Relaxed crystal structures

MgSc7S8 (Fm-3m), relaxed in r2SCAN:
{"group": "Fm-3m", "cell": {"a": 10.418}, "sites": [["Mg", "4a", 0, 0, 0], ["Sc", "4b", 0.5, 0.5, 0.5], ["Sc", "24d", 0, 0.25, 0.25], ["S", "8c", 0.25, 0.25, 0.25], ["S", "24e", 0.2469, 0, 0]]}

Sc3S2Cl2 (R-3m), relaxed in r2SCAN:
{"group": "R-3m", "cell": {"a": 3.675, "c": 36.581}, "sites": [["Sc", "3a", 0, 0, 0], ["Sc", "6c", 0, 0, 0.7461], ["S", "6c", 0, 0, 0.3743], ["Cl", "6c", 0, 0, 0.1218]]}

Sc4S3Cl2 (R-3m), relaxed in r2SCAN:
{"group": "R-3m", "cell": {"a": 3.68, "c": 45.597}, "sites": [["S", "3a", 0, 0, 0], ["Sc", "6c", 0, 0, 0.7015], ["S", "6c", 0, 0, 0.3994], ["Sc", "6c", 0, 0, 0.0965], ["Cl", "6c", 0, 0, 0.7973]]}

Sc5S4Cl2 (P-3m1), relaxed in r2SCAN:
{"group": "P-3m1", "cell": {"a": 3.677, "c": 18.221}, "sites": [["Sc", "1a", 0, 0, 0], ["S", "2d", "1/3", "2/3", 0.0829], ["Sc", "2d", "1/3", "2/3", 0.8316], ["S", "2c", 0, 0, 0.2481], ["Sc", "2d", "1/3", "2/3", 0.3247], ["Cl", "2d", "1/3", "2/3", 0.59]]}

MgSc5S6 (P-3m1), relaxed in r2SCAN:
{"group": "P-3m1", "cell": {"a": 3.673, "c": 18.177}, "sites": [["Sc", "1a", 0, 0, 0], ["S", "2d", "1/3", "2/3", 0.0834], ["Sc", "2d", "1/3", "2/3", 0.8312], ["S", "2c", 0, 0, 0.2492], ["Sc", "2d", "1/3", "2/3", 0.3273], ["S", "2d", "1/3", "2/3", 0.5822], ["Mg", "1b", 0, 0, 0.5]]}

Sc2SCl2 (P-3m1), relaxed in r2SCAN:
{"group": "P-3m1", "cell": {"a": 3.673, "c": 9.181}, "sites": [["S", "1a", 0, 0, 0], ["Sc", "2d", "1/3", "2/3", 0.1504], ["Cl", "2d", "1/3", "2/3", 0.6793]]}

Sc2SCl2 (P-31m), relaxed in r2SCAN:
{"group": "P-31m", "cell": {"a": 6.363, "c": 9.181}, "sites": [["S", "1a", 0, 0, 0], ["S", "2c", "1/3", "2/3", 0], ["Sc", "6k", 0.3441, 0, 0.1512], ["Cl", "6k", 0.6704, 0, 0.3207]]}

Sc5S4Cl2 (R-3m), relaxed in r2SCAN:
{"group": "R-3m", "cell": {"a": 3.638, "c": 55.928}, "sites": [["Sc", "3a", 0, 0, 0], ["S", "6c", 0, 0, 0.3618], ["Sc", "6c", 0, 0, 0.0581], ["S", "6c", 0, 0, 0.7505], ["Sc", "6c", 0, 0, 0.4424], ["Cl", "6c", 0, 0, 0.1373]]}

Sc5S4Cl2 (P3m1), relaxed in r2SCAN:
{"group": "P3m1", "cell": {"a": 3.663, "c": 18.37}, "sites": [["Cl", "1a", 0, 0, 0], ["Sc", "1b", "1/3", "2/3", 0.0852], ["S", "1c", "2/3", "1/3", 0.1611], ["Sc", "1a", 0, 0, 0.2386], ["S", "1b", "1/3", "2/3", 0.3288], ["Sc", "1a", 0, 0, 0.4167], ["S", "1c", "2/3", "1/3", 0.4966], ["Sc", "1b", "1/3", "2/3", 0.5793], ["S", "1a", 0, 0, 0.6602], ["Sc", "1c", "2/3", "1/3", 0.7369], ["Cl", "1b", "1/3", "2/3", 0.8215]]}
